Relaxed structures: K on In2AsP(110)

The contact is strained to fit the semiconductor's face, in one or more orientations, and the learned potential PET-MAD chose the terminations. DFT then relaxed each cell, with the semiconductor's middle held.

A periodic cell with two interfaces (As21In37K18P18), relaxed in r2SCAN:
94
Lattice="4.2479 6.001 0 -8.4958 6.001 0 3.3182 -0.5522 39.3077" pbc="T T T"
In -4.248 6.048 1.062
In 0 6.048 1.062
In 4.248 6.048 1.062
P -6.372 7.501 1.062
P -2.124 7.501 1.062
P 2.124 7.501 1.062
In -2.124 2.953 3.186
In 2.124 2.953 3.186
As -4.248 4.501 3.186
As 0 4.501 3.186
In -2.124 8.954 3.186
As -4.248 10.502 3.186
In -4.248 6.048 5.309
In 0 6.048 5.309
In 4.248 6.048 5.309
P -6.372 7.501 5.309
P -2.124 7.501 5.309
P 2.124 7.501 5.309
In -2.047 2.929 7.441
In 2.022 3.08 7.356
As -4.2 10.438 7.427
As -4.247 4.442 7.451
As -0.053 4.632 7.521
In -2.086 8.823 7.507
In -0.023 0.547 8.918
In -4.291 6.506 9.015
P 2.085 1.716 9.649
P 2.089 7.524 9.588
P -2.177 7.567 9.749
In 0.051 5.749 10.038
K -4.145 3.434 10.92
K -4.342 9.926 11.115
K -0.517 2.685 12.107
K -5.936 6.84 12.775
K -1.829 6.598 12.989
As -1.054 9.9 13.925
In 1.35 5.787 14.111
As 0.995 8.538 14.061
As 4.073 5.945 14.247
In -3.624 9.348 14.547
K -0.701 2.949 15.991
K -5.56 6.208 16.282
K -0.912 7.854 16.732
K 3.112 4.925 17.3
K 1.859 1.857 20.334
K -3.418 4.421 20.334
K 0.784 6.212 21.036
K -3.033 9.251 21.514
K -0.722 2.676 22.944
As -0.015 8.881 23.196
As 2.695 3.054 23.363
K -5.781 5.937 24.193
K -2.301 6.696 24.411
K 1.535 6.118 24.574
As -0.886 4.136 25.568
In 0.72 9.344 25.808
In 1.617 3.074 25.914
K -3.301 9.632 25.88
P 1.261 0.809 27.353
In -4.906 5.38 27.588
In 2.973 5.423 27.551
P -3.037 7.095 27.603
P 1.09 7.238 27.57
In -0.945 5.647 27.719
In 1.228 2.272 29.605
As -0.853 3.937 29.735
As 3.292 3.955 29.76
In -3.06 8.402 29.763
In 1.202 8.479 29.792
As -0.949 9.984 29.808
P 1.182 0.957 31.854
In -5.18 5.534 31.888
In -0.899 5.48 31.851
In 3.307 5.495 31.868
P -3.033 6.946 31.896
P 1.202 6.965 31.886
In 1.194 2.401 33.999
As -0.93 3.949 33.999
As 3.318 3.949 33.999
In -3.054 8.402 33.999
In 1.194 8.402 33.999
As -0.93 9.95 33.999
P 1.194 0.948 36.122
In -5.178 5.496 36.122
In -0.93 5.496 36.122
In 3.318 5.496 36.122
P -3.054 6.949 36.122
P 1.194 6.949 36.122
In 1.194 2.401 38.246
As -0.93 3.949 38.246
As 3.318 3.949 38.246
In -3.054 8.402 38.246
In 1.194 8.402 38.246
As -0.93 9.95 38.246
